Relaxed structures: amorphous SiO2/HfO2 with an oxide layer of 50% Ac and 50% Sm

Each slab has the added oxide between SiO2 below and HfO2 above. Learned potentials melted, quenched and relaxed it. DFT then relaxed only its middle, for up to 12 steps.

A slab (Ac4Hf24O108Si24Sm4), relaxed in r2SCAN:
164
Lattice="10.5 0 0 0 10.5 0 0 0 30" pbc="T T F"
O 7.549 8.555 5.432
O 9.002 6.321 5.613
O 10.416 8.448 5.569
O 5.518 10.246 5.776
O 6.22 2.295 5.964
Si 8.935 7.883 5.973
O 3.552 1.296 6.074
O 8.865 1.651 6.157
O 2.024 6.709 6.226
O 2.268 9.375 6.185
O 0.997 1.225 6.302
O 8.237 4.099 6.423
O 0.493 4.634 6.372
Si 5.123 1.172 6.454
Si 1.264 8.144 6.473
Si 6.49 9.203 6.511
Si 9.44 5.14 6.642
Si 2.34 0.419 6.708
Si 7.66 2.62 6.676
Si 10.136 1.412 7.127
Si 1.809 5.321 7.092
O 3.163 4.462 7.394
O 5.609 8.139 7.366
O 8.773 8.165 7.582
O 7.305 10.165 7.559
O 9.89 0.076 8.005
O 0.75 8.021 8.022
O 5.156 1.197 8.092
O 9.471 5.821 8.119
O 10.246 2.674 8.155
O 2.434 0.303 8.317
O 7.465 2.416 8.28
Si 8.641 9.618 8.284
O 1.423 5.681 8.645
O 5.323 3.706 8.792
Si 4.047 4.688 8.786
O 4.529 6.225 8.798
Si 0.167 6.698 8.818
Si 5.025 7.752 8.842
Si 6.013 2.256 8.989
O 3.753 8.69 9.259
Si 2.8 9.956 9.643
Si 10.049 2.64 9.833
O 8.33 9.348 9.844
O 6.244 7.768 9.901
O 3.27 4.255 10.089
O 10.138 1.103 10.345
O 10.322 7.109 10.302
O 1.357 9.541 10.254
O 0.751 3.519 10.441
O 6.363 1.88 10.525
O 8.678 3.206 10.537
O 3.407 0.457 10.812
Si 7.277 8.584 10.853
Si 2.109 4.026 11.143
Si 0.369 10.438 11.176
Si 7.497 2.588 11.511
Si 9.852 7.766 11.684
O 8.227 7.478 11.757
O 1.876 5.392 11.935
O 9.929 9.361 11.909
O 6.487 9.495 11.852
Si 2.725 1.192 12.143
O 2.693 2.82 12.082
O 1.198 0.697 12.329
O 6.715 3.641 12.451
O 2.799 8.004 12.47
O 8.108 1.528 12.597
Si 1.898 6.767 12.827
O 0.241 7.097 12.849
Sm 4.791 9.049 13.181
O 5.413 6.706 13.375
O 3.536 0.748 13.459
Ac 7.625 5.551 13.731
O 9.531 3.341 13.955
Si 8.741 1.908 14.109
Sm 5.4 2.173 14.12
O 2.268 6.189 14.305
O 9.469 0.625 14.726
O 5.624 0.007 14.761
Hf 4.345 6.263 14.9
O 4.033 4.11 14.967
O 7.45 2.339 15.071
O 9.387 6.285 15.206
Ac 0.544 4.643 15.289
O 4.167 8.152 15.36
O 6.155 5.692 15.809
Ac 9.617 8.976 15.815
Ac 3.735 10.347 16.219
O 4.95 2.065 16.464
O 2.099 2.293 16.676
Hf 3.673 3.585 16.817
O 1.458 9.207 16.758
O 2.422 5.295 17.041
Sm 7.062 1.751 17.27
O 7.921 7.507 17.32
O 7.987 10.163 17.262
Hf 6.895 5.704 17.68
O 7.783 3.916 17.78
O 0.215 3.845 18.22
O 5.098 4.338 18.161
O 5.438 10.399 18.237
O 0.068 0.295 18.393
O 5.585 7.241 18.378
Hf 6.955 8.89 18.381
Hf 1.249 2.033 18.484
O 0.546 7.229 18.566
Hf 1.444 9.184 18.697
Hf 1.512 5.362 18.822
O 2.654 0.556 18.95
O 2.675 3.389 19.094
O 8.061 1.66 19.516
O 8.18 5.968 19.481
O 3.228 8.694 19.484
Sm 8.982 3.799 19.764
O 8.342 8.978 19.832
Hf 4.384 0.109 19.912
Hf 9.37 0.325 20.021
Hf 4.391 3.941 20.005
O 3.109 5.743 19.953
Hf 4.5 7.219 20.032
Hf 9.556 7.239 20.015
O 5.088 2.012 20.346
O 0.213 1.959 20.414
O 0.198 5.516 20.492
O 5.602 9.004 20.495
O 0.311 9.064 20.479
O 5.598 5.488 20.564
O 4.308 0.263 22.136
O 9.559 0.262 22.128
O 4.303 3.766 22.138
O 9.555 3.77 22.128
O 4.304 7.263 22.138
O 9.556 7.262 22.128
O 1.586 0.259 22.327
O 6.833 0.261 22.329
O 1.583 3.758 22.33
O 6.83 3.762 22.333
O 1.583 7.258 22.332
O 6.832 7.261 22.334
Hf 0.473 2.007 22.612
Hf 5.72 2.01 22.622
Hf 0.47 5.508 22.615
Hf 5.718 5.512 22.623
Hf 0.473 9.007 22.613
Hf 5.721 9.011 22.621
Hf 3.055 0.257 23.719
Hf 8.309 0.259 23.714
Hf 3.054 3.757 23.722
Hf 8.308 3.761 23.716
Hf 3.055 7.257 23.722
Hf 8.309 7.259 23.717
O 1.909 2.006 24.143
O 4.351 2.011 24.093
O 7.164 2.01 24.143
O 9.603 2.013 24.082
O 1.908 5.506 24.145
O 4.349 5.512 24.096
O 7.161 5.511 24.146
O 9.601 5.513 24.089
O 1.909 9.009 24.144
O 4.351 9.01 24.093
O 7.163 9.012 24.144
O 9.603 9.01 24.084

A slab (Ac4Hf24O108Si24Sm4), relaxed in r2SCAN:
164
Lattice="10.5 0 0 0 10.5 0 0 0 30" pbc="T T F"
O 5.884 4.93 5.425
O 6.747 2.186 5.511
O 7.482 9.965 5.577
O 4.007 6.961 5.71
O 6.456 7.503 5.723
O 4.28 2.982 5.874
O 2.08 8.963 5.918
O 2.395 1.121 5.993
O 1.597 6.34 6.047
Si 5.82 3.424 6.081
O 1.711 3.65 6.077
Si 5.43 6.338 6.153
Si 7.099 0.85 6.378
Si 2.645 7.499 6.399
O 8.898 7.745 6.436
Si 7.484 8.54 6.389
Si 2.865 2.581 6.514
O 9.919 5.189 6.497
Si 1.023 4.974 6.689
Si 1.762 10.338 6.748
O 0.201 0.15 7.077
O 5.765 0.5 7.277
Si 9.241 6.435 7.326
O 8.332 1.097 7.398
O 6.34 3.605 7.622
O 5.428 6.012 7.768
O 7.07 8.876 7.937
O 7.943 5.783 8.018
O 2.886 7.628 8.004
O 3.097 2.569 8.114
Si 9.657 0.679 8.208
O 2.472 10.2 8.192
O 1.308 4.886 8.29
Si 6.574 5.019 8.405
O 10.321 6.966 8.447
Si 6.027 9.979 8.528
Si 3.154 8.936 8.926
O 10.076 2.051 9.002
Si 2.425 3.886 9.038
O 4.735 9.194 9.056
O 9.554 10.015 9.356
O 6.655 0.292 9.77
O 6.588 4.711 9.956
O 3.197 4.946 10.023
Si 10.213 6.597 10.03
O 1.662 3.085 10.164
Si 0.472 2.079 10.366
O 2.596 9.004 10.441
O 1.225 6.729 10.53
O 9.712 5.148 10.63
O 9.127 7.678 10.596
O 1.201 0.732 10.751
Si 9.434 9.258 10.803
Si 2.335 5.75 11.212
Si 6.718 10.406 11.357
Si 1.724 9.879 11.497
O 10.083 2.779 11.555
O 8.267 9.98 11.641
Ac 7.337 3.402 11.777
O 0.25 9.213 11.761
O 5.726 9.244 11.797
Si 10.346 4.386 11.968
O 3.262 6.635 12.111
O 6.313 1.209 12.22
O 1.395 4.77 12.168
O 5.624 4.852 12.521
Sm 5.235 7.17 12.531
O 2.457 10.196 12.876
O 9.385 4.614 13.225
Sm 4.835 0.088 13.781
Si 5.218 4.37 14.001
O 3.685 3.843 14.102
O 4.854 8.443 14.237
O 9.296 1.234 14.39
O 6.274 3.22 14.498
Ac 1.016 0.392 14.925
O 3.322 1.337 14.961
O 5.535 5.681 14.951
Si 3.071 2.907 15.311
O 1.449 3.043 15.429
O 6.494 10.421 15.439
Ac 10.225 4.859 15.672
Hf 8.066 1.101 15.806
O 0.827 6.969 15.991
Ac 5.925 7.875 16.21
O 2.381 9.266 16.294
O 3.922 3.294 16.637
Sm 6.333 4.299 16.617
Si 2.08 7.703 16.648
O 8.308 2.989 16.678
O 7.955 6.136 16.694
O 3.421 6.773 16.707
O 9.339 10.498 16.858
O 9.925 4.733 18.298
O 2.136 1.443 18.381
O 4.862 1.364 18.373
O 4.846 4.829 18.413
O 1.968 7.891 18.367
O 4.751 8.1 18.433
O 7.338 8.276 18.41
Sm 3.479 10.042 18.441
O 9.84 8.098 18.523
O 7.662 1.193 18.552
O 2.246 4.705 18.551
Hf 3.575 2.985 18.667
O 7.383 4.601 18.669
Hf 8.655 6.442 18.663
Hf 8.707 9.811 18.678
Hf 8.636 3.032 18.771
Hf 3.525 6.393 18.802
O 10.29 2.76 19.865
O 10.275 10.171 19.863
Hf 6.121 1.208 20.001
Hf 0.856 4.675 19.966
Hf 0.774 8.123 20.013
Hf 1.099 1.202 20.084
Hf 6.055 8.256 20.055
O 4.968 3.003 20.24
Hf 6.025 4.755 20.15
O 10.208 6.357 20.223
O 5.027 10.003 20.199
O 4.922 6.477 20.361
O 7.49 6.493 20.411
O 2.224 9.905 20.415
O 7.533 2.932 20.516
O 2.281 2.966 20.504
O 2.219 6.483 20.474
O 7.545 9.906 20.471
O 6.363 8.199 22.148
O 1.114 1.211 22.15
O 6.365 1.209 22.152
O 1.11 4.699 22.161
O 6.361 4.698 22.154
O 1.112 8.197 22.15
O 3.639 1.202 22.341
O 8.889 1.205 22.349
O 3.635 8.195 22.339
O 8.886 8.203 22.346
O 3.635 4.697 22.355
O 8.886 4.702 22.358
Hf 2.519 2.949 22.64
Hf 7.771 2.952 22.642
Hf 2.518 6.446 22.64
Hf 7.771 6.451 22.637
Hf 2.523 9.949 22.628
Hf 7.773 9.953 22.636
Hf 5.105 1.198 23.732
Hf 10.358 1.202 23.735
Hf 5.106 4.696 23.737
Hf 10.354 4.701 23.744
Hf 5.103 8.196 23.727
Hf 10.355 8.202 23.733
O 1.146 2.948 24.114
O 6.394 2.95 24.112
O 6.394 6.45 24.104
O 1.145 6.453 24.111
O 6.394 9.949 24.099
O 1.146 9.953 24.095
O 3.955 2.944 24.166
O 9.207 2.951 24.171
O 3.956 6.451 24.163
O 9.205 6.456 24.165
O 3.956 9.946 24.153
O 9.207 9.952 24.164

A slab (Ac4Hf24O108Si24Sm4), relaxed in r2SCAN:
164
Lattice="10.5 0 0 0 10.5 0 0 0 30" pbc="T T F"
O 0.84 8.941 5.358
O 9.098 7.178 5.6
O 3.725 9.862 5.621
O 5.346 7.885 5.677
O 6.382 10.398 5.812
O 1.665 0.791 5.925
O 8.989 4.465 5.863
O 8.192 1.866 6.018
O 2.261 3.598 6.089
O 4.191 5.452 6.053
O 6.791 5.821 6.078
Si 9.937 8.491 6.137
Si 2.143 9.735 6.062
Si 5.168 9.394 6.245
O 8.937 9.77 6.227
Si 8.383 5.905 6.347
Si 7.77 0.373 6.526
Si 5.375 6.476 6.476
Si 1.586 2.216 6.687
Si 9.028 3.075 6.714
O 0.037 2.566 6.893
Si 2.922 4.879 6.881
O 1.899 6.135 7.12
O 2.336 8.826 7.423
O 10.449 7.977 7.591
Si 1.474 7.513 7.9
O 5.347 9.317 7.873
O 8.534 5.994 7.972
O 7.542 0.557 8.121
O 2.355 1.893 8.073
O 5.153 6.781 8.073
O 8.458 3.424 8.212
O 3.437 4.273 8.312
Si 5.214 8.133 8.988
Si 2.932 2.97 9.127
Si 8.52 4.809 9.083
O 1.773 7.221 9.462
Si 7.915 0.846 9.66
O 9.562 0.733 9.765
O 1.345 9.699 9.76
O 4.264 2.521 9.898
O 7.149 4.939 9.915
O 6.535 7.88 9.91
O 3.955 8.491 9.939
O 9.27 8.644 10.014
O 9.754 4.836 10.142
O 1.856 3.425 10.241
Si 2.367 8.502 10.276
Si 10.315 9.895 10.283
O 7.327 2.151 10.435
O 7.291 10.18 10.595
Si 7.755 8.643 10.658
Sm 5.284 4.208 10.778
Si 9.776 4.462 11.72
Si 1.898 3.302 11.871
O 2.211 8.403 11.874
O 0.019 9.955 11.896
Si 7.648 2.445 12.037
O 9.231 2.931 12.012
O 7.916 8.086 12.178
O 0.8 4.474 12.31
O 1.489 1.907 12.428
O 3.322 3.896 12.447
O 6.644 3.654 12.49
O 9.017 5.41 12.747
Si 1.058 9.022 12.846
O 7.528 1.282 13.088
O 0.021 7.764 13.182
O 4.783 5.689 13.354
Si 8.949 8.291 13.466
Sm 10.363 1.125 13.739
Sm 6.978 5.727 13.711
Si 3.732 4.604 13.932
O 8.989 9.722 14.145
O 1.411 9.914 14.068
O 8.398 7.269 14.561
O 2.461 5.167 14.785
Ac 0.12 5.601 14.793
O 4.352 3.49 14.956
Ac 6.469 2.146 15.187
O 8.876 1.93 15.39
O 0.883 2.588 15.501
O 7.595 4.56 15.463
Si 10.072 2.252 16.442
Ac 8.098 9.289 16.501
O 6.138 0.355 16.692
O 6.931 7.129 16.723
Sm 2.764 3.476 16.826
O 9.796 6.786 16.839
O 10.237 0.766 17.144
O 9.783 3.723 17.146
Hf 8.103 5.618 17.089
O 4.262 2.242 18.015
O 3.947 5.013 18.121
Ac 5.048 7.288 18.262
O 3.941 9.41 18.504
O 1.528 2.558 18.618
O 6.674 5.178 18.578
O 9.225 9.015 18.649
Hf 5.366 0.401 18.675
O 1.224 5.534 18.724
O 6.623 9.229 18.655
O 6.657 2.176 18.819
O 9.152 5.547 18.903
O 1.218 8.985 18.901
Hf 10.377 0.17 19.116
Hf 5.242 3.721 19.085
Hf 10.415 7.274 19.065
O 9.5 2.03 19.183
Hf 10.35 3.856 19.23
O 3.773 0.614 20.246
O 3.51 7.32 20.179
Hf 2.74 9.252 20.16
Hf 2.522 2.152 20.341
Hf 2.474 5.605 20.32
Hf 7.719 9.014 20.326
Hf 7.882 2.003 20.408
O 3.692 3.821 20.434
Hf 7.721 5.579 20.41
O 8.921 7.339 20.499
O 8.938 0.152 20.583
O 6.394 0.321 20.694
O 1.228 0.421 20.676
O 8.872 3.86 20.68
O 6.385 7.257 20.682
O 1.133 3.85 20.838
O 6.34 3.874 20.821
O 1.024 7.097 20.786
O 2.259 2.065 22.445
O 7.507 2.076 22.436
O 2.261 5.571 22.443
O 7.511 5.562 22.436
O 2.257 9.067 22.444
O 7.505 9.064 22.436
O 4.981 2.07 22.631
O 10.233 2.07 22.631
O 4.984 5.568 22.629
O 10.236 5.57 22.636
O 4.98 9.069 22.632
O 10.231 9.069 22.63
Hf 0.85 0.319 22.927
Hf 6.097 0.319 22.919
Hf 0.853 3.819 22.927
Hf 6.104 3.819 22.922
Hf 0.852 7.32 22.928
Hf 6.099 7.319 22.918
Hf 3.518 2.067 24.027
Hf 8.765 2.068 24.02
Hf 3.521 5.567 24.025
Hf 8.765 5.566 24.022
Hf 3.515 9.067 24.027
Hf 8.764 9.067 24.019
O 2.224 0.317 24.398
O 7.474 0.32 24.384
O 9.914 0.318 24.448
O 2.229 3.82 24.397
O 4.671 3.818 24.449
O 7.477 3.821 24.397
O 2.227 7.32 24.4
O 4.669 7.317 24.448
O 7.475 7.316 24.388
O 4.667 0.319 24.451
O 9.918 3.817 24.45
O 9.916 7.32 24.452

A slab (Ac4Hf24O108Si24Sm4), relaxed in r2SCAN:
164
Lattice="10.5 0 0 0 10.5 0 0 0 30" pbc="T T F"
O 9.739 0.756 5.393
O 1.187 9.284 5.523
O 9.006 8.667 5.721
O 8.738 3.546 5.82
O 8.251 6.157 5.805
Si 10.173 9.781 5.979
O 3.973 8.956 6.122
O 6.047 0.08 6.238
O 2.245 6.961 6.18
Si 9.345 2.083 6.304
O 5.645 2.652 6.33
O 3.972 4.904 6.329
O 6.487 8.022 6.391
Si 2.411 8.58 6.395
Si 8.047 7.609 6.518
Si 8.325 4.835 6.742
O 3.032 2.526 6.848
Si 5.438 9.182 6.798
Si 6.451 1.424 7.042
O 0.265 2.458 6.97
Si 4.377 3.445 6.961
Si 2.793 5.747 7.108
O 8.058 1.578 7.164
Si 1.647 2.975 7.602
O 1.712 4.614 7.58
O 6.914 4.845 7.589
O 10.213 9.863 7.601
O 9.506 5.06 7.854
O 2.159 9.079 7.931
O 8.411 7.379 8.127
O 3.34 6.514 8.421
O 5.422 9.258 8.441
O 4.755 3.789 8.522
O 0.404 7.352 8.524
Si 0.667 8.96 8.544
O 5.941 1.275 8.575
Si 9.608 6.411 8.753
O 1.731 2.239 9.032
Si 6.05 4.673 8.97
Si 5.677 10.459 9.509
O 5.407 5.865 9.846
O 7.16 3.913 9.869
Si 3.877 6.444 9.929
O 0.668 9.485 10.071
O 9.063 6.246 10.236
O 3.997 7.906 10.482
O 4.388 10.405 10.492
Si 1.985 2.446 10.62
O 6.932 10.411 10.581
O 2.854 5.672 10.943
O 1.085 3.747 10.996
O 3.529 2.683 11.113
O 1.385 1.172 11.403
Si 7.344 3.665 11.442
Si 4.095 9.133 11.508
Si 1.187 10.065 11.499
O 7.888 2.162 11.709
Si 1.593 5.048 11.813
Si 9.149 6.082 11.833
Si 7.045 0.776 11.966
O 0.31 6.089 11.975
O 2.563 9.364 12.025
O 5.834 3.86 12.053
O 8.396 4.67 12.138
Si 4.645 2.712 12.306
O 5.543 1.332 12.382
O 5.109 8.763 12.677
O 0.189 9.756 12.707
O 8.674 7.199 12.868
O 7.649 0.092 13.283
O 2.004 4.786 13.293
O 4.164 3.012 13.775
Sm 0.4 7.772 13.82
Ac 3.941 5.65 14.232
Sm 6.834 8.569 14.167
Ac 10.183 0.935 14.64
O 2.141 7.209 14.995
Ac 6.162 1.962 15.107
O 9.852 9.021 15.304
O 8.61 2.713 15.399
O 5.006 7.471 15.571
O 5.856 10.106 15.602
O 5.514 4.347 15.927
O 7.606 7.546 16.036
O 1.261 1.886 16.078
O 3.061 4.869 16.492
Hf 4.503 9.098 16.635
O 2.765 9.951 16.592
O 4.083 2.289 16.657
Si 4.271 3.873 16.899
O 10.25 6.48 16.985
Hf 9.174 8.157 16.991
O 9.517 0.711 17.072
Sm 2.025 6.747 17.176
Hf 8.912 2.658 17.322
Hf 2.46 1.251 17.392
O 6.972 1.816 17.433
Ac 6.225 6.166 17.634
O 0.007 3.767 18.156
O 4.038 7.687 18.206
O 4.755 4.291 18.397
O 0.317 8.764 18.43
O 5.029 10.029 18.448
O 7.997 4.267 18.466
O 8.296 6.961 18.564
O 8.058 9.479 18.591
Hf 9.941 0.075 18.933
Hf 6.682 0.572 18.941
Hf 9.774 5.574 18.929
O 1.093 1.058 18.956
O 3.225 2.233 19.189
O 1.204 6.282 19.328
O 8.676 1.636 19.489
Sm 1.159 3.083 20.034
O 6.099 7.286 19.972
Hf 4.609 8.632 19.999
O 6.107 2.015 20.162
Hf 4.469 3.378 20.197
Hf 7.768 3.341 20.298
Hf 0.835 8.012 20.308
Hf 7.915 8.136 20.261
O 9.593 6.972 20.606
O 2.679 9.02 20.567
O 9.607 4.279 20.67
O 9.755 9.565 20.73
O 6.332 9.724 20.685
O 2.83 4.37 20.787
O 6.215 4.5 20.758
O 0.948 3.147 22.373
O 4.473 3.148 22.376
O 7.961 3.145 22.379
O 0.963 8.398 22.371
O 4.482 8.4 22.369
O 7.972 8.397 22.374
O 0.963 0.426 22.564
O 4.468 0.427 22.562
O 7.966 0.427 22.571
O 0.965 5.673 22.571
O 4.47 5.674 22.572
O 7.966 5.676 22.577
Hf 2.717 9.816 22.849
Hf 2.715 4.567 22.856
Hf 6.218 4.562 22.865
Hf 9.712 4.561 22.862
Hf 6.219 9.812 22.853
Hf 9.714 9.812 22.855
Hf 0.96 1.899 23.956
Hf 4.465 1.898 23.957
Hf 7.962 1.899 23.964
Hf 0.969 7.15 23.957
Hf 4.473 7.153 23.957
Hf 7.971 7.152 23.964
O 2.707 3.197 24.323
O 6.212 3.195 24.342
O 9.706 3.196 24.34
O 6.223 8.449 24.332
O 9.719 8.448 24.334
O 2.724 8.45 24.32
O 2.713 0.758 24.374
O 6.21 0.752 24.38
O 9.715 0.752 24.382
O 2.719 6.011 24.38
O 6.218 6.007 24.388
O 9.721 6.005 24.386

A slab (Ac4Hf24O108Si24Sm4), relaxed in r2SCAN:
164
Lattice="10.5 0 0 0 10.5 0 0 0 30" pbc="T T F"
O 8.508 2.124 5.531
O 8 7.351 5.542
O 0.157 7.94 5.499
O 2.84 7.321 5.581
O 0.565 1.267 5.686
O 5.411 6.386 5.746
O 2.162 9.77 5.695
O 5.884 2.443 5.771
O 3.276 1.653 5.902
O 7.429 4.682 5.899
O 9.048 9.944 5.897
Si 1.643 8.293 6.078
Si 9.2 8.319 6.148
Si 9.534 1 6.164
Si 7.337 3.072 6.205
Si 6.974 6.236 6.218
Si 1.981 0.748 6.311
Si 3.934 6.487 6.44
Si 4.66 1.943 6.72
O 3.195 5.057 6.666
O 4.979 0.571 7.536
O 1.437 8.235 7.675
O 9.583 1.3 7.768
O 7.467 2.858 7.813
O 4.41 3.12 7.81
O 7.012 6.582 7.819
O 9.196 7.953 7.751
O 4.149 7.168 7.882
O 1.915 0.639 7.956
Si 3.121 4.091 7.953
O 1.792 3.168 8.085
O 7.395 0.229 8.383
Si 8.22 1.629 8.571
Si 5.835 0.018 8.789
Si 8.152 7.243 8.779
Si 1.863 1.843 9.048
O 5.459 9.011 9.09
Si 1.601 8.009 9.261
O 3.326 4.845 9.354
O 8.858 5.944 9.382
Si 4.545 7.703 9.355
O 1.066 6.546 9.748
O 3.101 8.19 9.885
O 0.498 1.645 9.956
O 7.897 8.288 9.96
O 5.749 0.944 10.14
O 0.758 9.13 10.096
O 8.357 1.569 10.245
O 2.896 2.348 10.202
O 9.443 3.699 10.337
O 5.346 6.81 10.455
Si 3.175 3.93 10.72
Si 8.823 5.121 10.75
Si 9.872 2.258 10.931
Si 6.941 1.085 11.244
O 7.316 5.183 11.342
Si 0.974 6.011 11.302
O 1.868 4.673 11.451
Si 8.031 8.695 11.521
O 4.457 3.914 11.582
Si 0.648 8.928 11.699
O 7.337 10.117 11.749
O 9.932 5.732 11.758
Si 6.213 6.334 11.777
O 9.553 8.813 12.039
O 1.281 7.42 12.126
O 7.136 7.616 12.325
O 6.782 2.076 12.41
O 9.912 2.024 12.463
O 1.491 9.769 12.733
O 5.451 5.928 13.107
Sm 5.472 3.543 13.501
Sm 3.1 0.151 14.338
O 1.285 6.065 14.262
O 4.002 2.099 14.414
Hf 1.478 8.043 14.383
O 3.337 8.355 14.409
O 7.528 3.807 14.627
Ac 9.594 2.639 14.872
O 1.384 3.473 15.024
Ac 5.839 7.39 15.146
O 0.933 9.93 15.169
Si 1.072 5.025 15.458
O 5.006 4.252 15.786
O 8.1 8.362 15.765
O 5.421 9.894 15.839
O 10.037 5.067 15.971
Sm 3.225 3.02 16.35
Hf 6.824 4.145 16.474
O 1.035 7.765 16.498
O 2.93 0.352 16.644
O 2.236 5.235 16.597
O 7.157 6.029 16.763
O 7.943 2.378 16.937
Ac 7.661 10.337 16.89
O 0.25 1.407 17.037
O 4.132 7.557 16.964
Sm 9.205 6.974 17.129
Hf 1.055 9.982 17.15
Hf 4.339 9.494 17.461
Hf 2.451 6.788 17.877
O 9.761 9.325 18.148
O 2.45 8.825 18.432
O 6.162 8.976 18.373
O 6.395 3.889 18.474
O 2.433 3.155 18.558
O 9.671 3.765 18.607
Hf 0.605 2.311 18.829
Hf 7.889 2.668 19.054
O 4.26 0.206 19.204
O 6.892 0.966 19.182
O 3.753 5.927 19.17
O 1.308 0.481 19.333
O 1.092 5.92 19.301
O 8.628 6.379 19.337
O 9.444 1.354 19.738
Ac 6.157 5.744 19.942
Hf 2.755 4.458 20.099
Hf 9.854 5.097 20.134
Hf 9.77 9.924 20.121
Hf 6.076 9.954 20.119
Hf 2.722 9.821 20.217
O 7.958 9.136 20.631
O 0.904 3.568 20.67
O 4.456 3.785 20.731
O 8.049 3.897 20.672
O 4.45 8.742 20.742
O 0.915 8.881 20.733
O 2.71 4.926 22.324
O 6.207 4.933 22.322
O 9.709 4.927 22.319
O 2.711 10.174 22.323
O 6.208 10.181 22.32
O 9.705 10.177 22.32
O 2.708 2.397 22.516
O 6.207 2.404 22.514
O 9.709 2.4 22.516
O 2.708 7.647 22.517
O 9.708 7.649 22.511
O 6.208 7.654 22.52
Hf 0.959 3.514 22.805
Hf 4.457 3.517 22.805
Hf 7.958 3.518 22.803
Hf 0.958 8.763 22.802
Hf 4.456 8.766 22.807
Hf 7.959 8.768 22.803
Hf 2.707 0.927 23.907
Hf 6.207 0.931 23.904
Hf 9.706 0.929 23.905
Hf 2.707 6.177 23.909
Hf 6.207 6.181 23.908
Hf 9.707 6.18 23.903
O 0.957 2.075 24.335
O 4.457 2.077 24.331
O 7.957 2.078 24.329
O 0.958 4.884 24.277
O 4.459 4.885 24.28
O 7.958 4.886 24.276
O 0.955 7.326 24.331
O 4.455 7.327 24.335
O 7.961 7.328 24.33
O 0.956 10.133 24.274
O 4.459 10.135 24.28
O 7.958 10.136 24.278

A slab (Ac4Hf24O108Si24Sm4), relaxed in r2SCAN:
164
Lattice="10.5 0 0 0 10.5 0 0 0 30" pbc="T T F"
O 2.934 7.616 5.228
O 2.021 5.082 5.381
O 2.283 10.496 5.596
O 10.009 3.853 5.747
O 4.697 5.555 5.786
Si 3.159 6.142 5.912
O 1.854 2.555 6.001
O 7.084 4.106 6.002
Si 2.674 8.983 6.11
Si 1.091 3.98 6.18
O 6.705 0.15 6.36
Si 2.622 1.268 6.58
O 4.266 1.364 6.568
Si 8.585 3.684 6.593
O 9.384 10.019 6.557
Si 6.032 5.204 6.676
O 4.204 9.258 6.687
O 8.49 2.088 6.937
O 6.965 6.523 6.929
O 1.292 8.655 6.941
Si 5.177 0.056 6.967
Si 8.154 0.487 7.088
O 9.471 7.399 7.16
Si 10.236 8.835 7.353
O 2.877 6.383 7.499
O 1.141 4.42 7.746
O 8.774 4.814 7.774
Si 8.352 6.4 7.792
O 2.164 1.002 8.14
O 5.543 4.683 8.15
O 5.476 10.496 8.53
Si 2.068 5.465 8.562
O 8.065 0.122 8.666
O 10.206 9.215 8.933
O 7.983 6.764 9.296
O 3.197 4.659 9.382
Si 4.77 4.97 9.559
O 1.085 6.191 9.636
Si 2.388 1.118 9.771
Si 9.057 9.983 9.751
Si 5.251 0.072 10.117
O 4.886 6.492 10.109
O 3.934 1.012 10.252
O 1.685 2.406 10.388
O 1.744 10.27 10.449
O 8.12 9.039 10.636
O 5.263 3.948 10.702
Si 8.198 7.444 10.726
O 5.053 9.033 10.659
O 6.476 0.713 10.886
O 9.778 0.331 10.986
O 9.955 4.535 11.117
Si 0.325 5.978 11.061
O 9.676 7.092 11.211
Si 5.35 7.571 11.232
O 6.897 7.128 11.61
Si 0.743 10.221 11.7
O 7.496 3.718 11.847
Si 5.869 3.832 12.178
Sm 7.941 1.279 12.318
Sm 1.401 3.318 12.319
O 1.31 5.781 12.316
Si 8.923 4.298 12.395
O 0.718 8.87 12.497
O 4.655 7.478 12.697
O 1.026 0.94 12.793
O 5.681 2.351 12.891
O 3.414 3.346 13.138
O 5.532 5.068 13.143
O 9.545 2.999 13.166
O 8.828 5.633 13.243
O 3.447 0.731 13.733
Si 4.265 2.167 13.775
Si 4.952 6.406 13.911
Si 1.864 0.785 14.232
Ac 1.479 7.398 14.326
O 8.163 0.789 14.421
O 3.59 6.303 14.705
O 7.385 3.956 14.847
O 1.588 2.265 14.89
O 6.192 6.784 14.981
Hf 8.116 5.854 15.111
O 1.428 10 15.055
O 4.756 2.191 15.309
Hf 8.713 2.469 15.338
O 9.625 7.165 15.668
O 9.787 4.285 15.875
Sm 5.808 3.733 16.479
O 10.135 1.724 16.646
Hf 0.973 3.256 16.607
Ac 5.582 0.278 16.804
O 7.432 2.172 16.814
O 1.557 5.29 16.782
Ac 10.074 9.68 16.799
O 7.437 5.702 17.054
O 4.602 8.623 17.193
O 4.594 5.342 17.351
Hf 5.712 6.974 17.427
O 1.58 8.282 17.39
O 7.615 9.691 17.503
Sm 10.038 5.997 17.643
O 2.685 3.161 17.728
O 5.349 2.316 18.328
Hf 2.808 5.304 18.36
O 3.325 0.261 18.515
O 0.042 3.716 18.622
Hf 2.907 8.775 18.703
O 9.444 7.785 18.867
O 4.031 6.969 19.034
O 9.7 0.177 19.1
Ac 8.275 2.476 19.093
O 6.692 7.421 19.113
Hf 3.598 2.102 19.243
O 1.221 6.192 19.393
Hf 7.921 9.305 19.452
O 2.802 4.159 20.081
O 1.163 9.037 20.07
O 5.95 9.572 20.114
Hf 0.755 3.834 20.515
O 1.943 1.771 20.646
Hf -0.001 7.436 20.58
Hf 5.328 7.588 20.602
Hf 0.409 0.312 20.721
O 7.654 0.773 20.654
O 7.35 4.207 20.672
O 3.49 8.567 20.844
O 4.696 1.891 21.026
O 9.965 2.213 21.039
O 9.973 5.371 21.092
O 8.967 8.777 21.08
Hf 5.953 0.347 21.756
O 4.862 5.89 21.765
Hf 5.968 3.908 21.978
O 7.336 7.069 22.12
O 5.395 8.637 22.39
O 1.867 10.445 22.389
O 1.503 3.801 22.514
O 1.721 7.061 22.529
O 9.878 10.42 22.513
Hf 3.079 1.809 22.651
O 6.768 2.308 22.74
Hf 8.685 1.666 22.803
O 4.127 3.627 22.804
Hf 3.022 5.422 22.828
Hf 8.718 5.489 22.769
O 9.764 7.279 22.767
Hf 3.31 8.846 22.838
O 9.373 3.585 23.008
O 4.306 0.27 23.076
O 7.378 0.082 23.172
Hf 8.381 8.788 23.174
O 6.809 5.001 23.548
Hf 5.935 6.865 23.627
O 3.94 7.012 23.889
Hf 0.686 0.018 24.102
Hf 0.51 3.634 24.208
Hf 0.625 7.172 24.228
O 1.898 1.85 24.314
O 9.894 1.669 24.496
O 1.891 5.276 24.537
O 9.914 5.459 24.549
O 1.979 8.897 24.468
O 7.211 7.992 24.579
O 9.952 8.929 24.652
